Relaxed surfaces of IrCa9 (P-3m1)

Miller indices refer to the conventional cell with roughly a = 4.0 Å, c = 28.8 Å. A slab's termination, or an adsorbate's site, needn't be the most stable one. Unless it was free, the lattice is the bulk crystal's, which may come from another functional.

A (0001) slab with Ca11 beyond the crystal's formula (Ca20Ir, net moment 0.2 μB), relaxed in r2SCAN:
21
Lattice="4.0086 0 0 -2.0043 3.4716 0 0 0 75.8397" pbc="T T F"
Ca 2.004 1.157 7.382
Ca 0 2.314 10.517
Ca 0 0 13.73
Ca 2.004 1.157 16.965
Ca 0 2.314 20.19
Ca 0 0 23.411
Ca 2.004 1.157 26.63
Ca 0 2.314 29.851
Ca 0 0 33.069
Ca 2.004 1.157 36.423
Ir 0 0 37.92
Ca 0 2.314 39.417
Ca 0 0 42.771
Ca 2.004 1.157 45.989
Ca 0 2.314 49.21
Ca 0 0 52.429
Ca 2.004 1.157 55.649
Ca 0 2.314 58.875
Ca 0 0 62.11
Ca 2.004 1.157 65.323
Ca 0 2.314 68.458

A (0001) slab with Ca9 beyond the crystal's formula (Ca18Ir, net moment 0.7 μB), relaxed in r2SCAN:
19
Lattice="4.0086 0 0 -2.0043 3.4716 0 0 0 69.867" pbc="T T F"
Ca 0 2.314 7.683
Ca 0 0 10.82
Ca 2.004 1.157 14.028
Ca 0 2.314 17.233
Ca 0 0 20.439
Ca 2.004 1.157 23.651
Ca 0 2.314 26.869
Ca 0 0 30.088
Ca 2.004 1.157 33.436
Ir 0 0 34.934
Ca 0 2.314 36.431
Ca 0 0 39.779
Ca 2.004 1.157 42.998
Ca 0 2.314 46.216
Ca 0 0 49.428
Ca 2.004 1.157 52.634
Ca 0 2.314 55.839
Ca 0 0 59.047
Ca 2.004 1.157 62.184

A (0001) slab with Ca7 beyond the crystal's formula (Ca16Ir, net moment 0.3 μB), relaxed in r2SCAN:
17
Lattice="4.0086 0 0 -2.0043 3.4716 0 0 0 63.1906" pbc="T T F"
Ca 0 0 7.546
Ca 2.004 1.157 10.692
Ca 0 2.314 13.925
Ca 0 0 17.136
Ca 2.004 1.157 20.338
Ca 0 2.314 23.555
Ca 0 0 26.764
Ca 2.004 1.157 30.102
Ir 0 0 31.595
Ca 0 2.314 33.088
Ca 0 0 36.427
Ca 2.004 1.157 39.636
Ca 0 2.314 42.852
Ca 0 0 46.055
Ca 2.004 1.157 49.265
Ca 0 2.314 52.499
Ca 0 0 55.645

A (0001) slab with Ca5 beyond the crystal's formula (Ca14Ir), relaxed in r2SCAN:
15
Lattice="4.0086 0 0 -2.0043 3.4716 0 0 0 56.7718" pbc="T T F"
Ca 2.004 1.157 7.666
Ca 0 2.314 10.773
Ca 0 0 13.949
Ca 2.004 1.157 17.15
Ca 0 2.314 20.334
Ca 0 0 23.53
Ca 2.004 1.157 26.891
Ir 0 0 28.386
Ca 0 2.314 29.881
Ca 0 0 33.242
Ca 2.004 1.157 36.438
Ca 0 2.314 39.622
Ca 0 0 42.822
Ca 2.004 1.157 45.999
Ca 0 2.314 49.106

A (0001) slab with Ca5 beyond the crystal's formula (Ca14Ir, net moment 0.2 μB), relaxed in r2SCAN:
15
Lattice="4.0086 0 0 -2.0043 3.4716 0 0 0 56.7718" pbc="T T F"
Ca 2.004 1.157 7.55
Ca 0 2.314 10.694
Ca 0 0 13.916
Ca 2.004 1.157 17.128
Ca 0 2.314 20.345
Ca 0 0 23.555
Ca 2.004 1.157 26.893
Ir 0 0 28.386
Ca 0 2.314 29.879
Ca 0 0 33.217
Ca 2.004 1.157 36.427
Ca 0 2.314 39.644
Ca 0 0 42.855
Ca 2.004 1.157 46.078
Ca 0 2.314 49.221

A (0001) slab with Ca3 beyond the crystal's formula (Ca12Ir), relaxed in r2SCAN:
13
Lattice="4.0086 0 0 -2.0043 3.4716 0 0 0 50.3391" pbc="T T F"
Ca 0 2.314 7.548
Ca 0 0 10.681
Ca 2.004 1.157 13.916
Ca 0 2.314 17.137
Ca 0 0 20.344
Ca 2.004 1.157 23.68
Ir 0 0 25.17
Ca 0 2.314 26.659
Ca 0 0 29.996
Ca 2.004 1.157 33.202
Ca 0 2.314 36.424
Ca 0 0 39.659
Ca 2.004 1.157 42.791

A (0001) slab with Ca beyond the crystal's formula (Ca10Ir, net moment 0.2 μB), relaxed in r2SCAN:
11
Lattice="4.0086 0 0 -2.0043 3.4716 0 0 0 43.9367" pbc="T T F"
Ca 0 0 7.548
Ca 2.004 1.157 10.684
Ca 0 2.314 13.925
Ca 0 0 17.134
Ca 2.004 1.157 20.479
Ir 0 0 21.968
Ca 0 2.314 23.458
Ca 0 0 26.803
Ca 2.004 1.157 30.012
Ca 0 2.314 33.252
Ca 0 0 36.389
